Relaxed structures: Al0.9375Ga0.0625As0.0625P0.9375/GaAs0.1875P0.8125 on GaAs(001)

Each layer is strained to the substrate's lattice, and an alloy is one quasirandom cell.

A superlattice of the two layers (Al23As7Ga25P41), relaxed in r2SCAN:
96
Lattice="7.9917 0 0 0 7.9917 0 0 0 31.8267" pbc="T T T"
Al 4.039 7.988 0.618
Al 4.011 4.001 0.667
Al 7.978 4.039 0.705
Al 7.948 7.947 0.655
P 2.008 4.005 1.991
P 5.985 4.005 2.015
As 2.007 7.983 1.989
P 5.984 7.982 1.998
Al 1.999 2.039 3.34
Al 5.993 1.998 3.315
Al 5.984 5.994 3.334
Al 2.008 5.953 3.357
P 4.001 2.003 4.645
P 7.987 2.003 4.642
P 7.988 5.989 4.649
P 4 5.988 4.667
Al 0.001 0.003 5.957
Al 3.995 0.005 5.963
Al 4.002 3.99 5.971
Al 7.986 3.993 5.964
P 1.997 0.001 7.273
P 5.995 0.001 7.275
P 1.997 3.995 7.274
P 5.995 3.994 7.276
Ga 1.997 1.997 8.596
Al 5.995 2.003 8.585
Al 1.998 5.995 8.594
Al 5.994 5.988 8.585
P 4.003 2.003 9.909
P 7.985 2.003 9.907
P 4.001 5.988 9.904
P 7.986 5.988 9.903
Al 4.036 -0.001 11.206
Al 7.952 0 11.204
Al 0.002 3.995 11.229
Al 3.994 3.996 11.232
P 5.996 3.993 12.538
As 1.996 0.001 12.564
P 5.996 0.002 12.561
P 1.996 3.994 12.557
Al 1.997 2.04 13.92
Al 5.995 2.012 13.87
Al 1.993 5.951 13.912
Al 5.999 5.979 13.862
P 4.011 2.014 15.2
P 7.976 2.014 15.205
P 4.012 5.978 15.179
P 7.976 5.978 15.203
Ga 7.945 0 16.503
Ga 4.007 4.007 16.53
Ga 7.981 3.996 16.549
Ga 4.041 7.981 16.483
P 2.008 4.005 17.852
P 5.984 4.004 17.854
As 2.006 7.983 17.851
P 5.983 7.984 17.853
Ga 5.948 2.007 19.147
Ga 2.046 2.043 19.189
Ga 2.001 5.95 19.225
Ga 5.989 5.984 19.182
P 4.011 2.012 20.523
As 7.979 2.01 20.518
P 4.009 5.98 20.522
P 7.977 5.978 20.518
Ga 7.945 7.945 21.849
Ga 4.04 7.989 21.818
Ga 4.007 3.999 21.861
Ga 7.982 4.038 21.892
P 2.004 4.004 23.188
P 5.988 4.003 23.19
As 2.003 7.985 23.188
P 5.987 7.984 23.191
Ga 1.997 2.043 24.538
Ga 5.994 2.008 24.498
Ga 2.004 5.951 24.55
Ga 5.987 5.984 24.509
P 4.009 2.011 25.832
P 7.978 2.011 25.834
P 4.009 5.98 25.834
P 7.978 5.981 25.837
Ga 7.948 0.001 27.13
Ga 4.038 7.986 27.119
Ga 4.005 4.003 27.16
Ga 7.983 3.995 27.171
P 2.006 4.003 28.478
P 5.987 4.001 28.477
As 2.005 7.987 28.482
P 5.985 7.986 28.478
Ga 2.044 2.046 29.821
Ga 5.951 2.008 29.774
Ga 5.991 5.983 29.806
Ga 2 5.948 29.854
P 4.014 2.014 31.159
As 7.977 2.013 31.16
P 4.012 5.979 31.155
P 7.975 5.977 31.153
